Relaxed crystal structures

Li3Nb4O8 (P2/m), relaxed in r2SCAN:
{"group": "P2/m", "cell": {"a": 5.065, "b": 2.929, "c": 10.432, "beta": 90.35}, "sites": [["Li", "1a", 0, 0, 0], ["Li", "1e", 0.5, 0.5, 0], ["Li", "1h", 0.5, 0.5, 0.5], ["Nb", "2m", 0.3354, 0, 0.2472], ["Nb", "2n", 0.8386, 0.5, 0.2519], ["O", "2m", 0.6702, 0, 0.1247], ["O", "2n", 0.1671, 0.5, 0.1227], ["O", "2m", 0.6622, 0, 0.3697], ["O", "2n", 0.1806, 0.5, 0.3642]]}

Nb3WO8 (P1), relaxed in r2SCAN:
{"group": "P1", "cell": {"a": 5.866, "b": 4.875, "c": 5.689, "alpha": 89.36, "beta": 121.36, "gamma": 90.09}, "sites": [["W", "1a", 0.233, 0.988, 0.018], ["Nb", "1a", 0.7775, 0.012, 0.9908], ["Nb", "1a", 0.7627, 0.4755, 0.4864], ["Nb", "1a", 0.2369, 0.5202, 0.5225], ["O", "1a", 0.125, 0.2225, 0.2292], ["O", "1a", 0.8993, 0.7727, 0.7865], ["O", "1a", 0.8764, 0.7194, 0.2797], ["O", "1a", 0.1295, 0.2738, 0.7357], ["O", "1a", 0.4041, 0.7072, 0.3006], ["O", "1a", 0.5997, 0.303, 0.7097], ["O", "1a", 0.5985, 0.1919, 0.2072], ["O", "1a", 0.3941, 0.8041, 0.8057]]}

TiNbO2 (P4mm), relaxed in r2SCAN:
{"group": "P4mm", "cell": {"a": 4.157, "c": 8.219}, "sites": [["Ti", "1b", 0.5, 0.5, 0], ["Nb", "2c", 0.5, 0, 0.2457], ["Nb", "1b", 0.5, 0.5, 0.5052], ["Ti", "2c", 0.5, 0, 0.7514], ["O", "2c", 0.5, 0, -0.0052], ["O", "2c", 0.5, 0, 0.5032], ["O", "1a", 0, 0, 0.2518], ["O", "1a", 0, 0, 0.7494]]}

Ti4Nb5O9 (Pmmm), relaxed in r2SCAN:
{"group": "Pmmm", "cell": {"a": 12.448, "b": 4.132, "c": 4.164}, "sites": [["Ti", "2k", 0.1636, 0.5, 0], ["Ti", "1f", 0.5, 0.5, 0], ["Ti", "1g", 0, 0.5, 0.5], ["Nb", "2l", 0.332, 0.5, 0.5], ["Nb", "2j", 0.1644, 0, 0.5], ["Nb", "1d", 0.5, 0, 0.5], ["O", "2i", 0.1666, 0, 0], ["O", "1b", 0.5, 0, 0], ["O", "1e", 0, 0.5, 0], ["O", "2k", 0.3327, 0.5, 0], ["O", "1c", 0, 0, 0.5], ["O", "2j", 0.333, 0, 0.5]]}

NaNb4O10 (Cmmm), relaxed in r2SCAN:
{"group": "Cmmm", "cell": {"a": 13.03, "b": 3.868, "c": 7.779}, "sites": [["Na", "2b", 0.5, 0, 0], ["Nb", "8o", 0.1475, 0, 0.2535], ["O", "4k", 0, 0, 0.2608], ["O", "8o", 0.3167, 0, 0.2415], ["O", "4g", 0.1341, 0, 0], ["O", "4h", 0.1555, 0, 0.5]]}
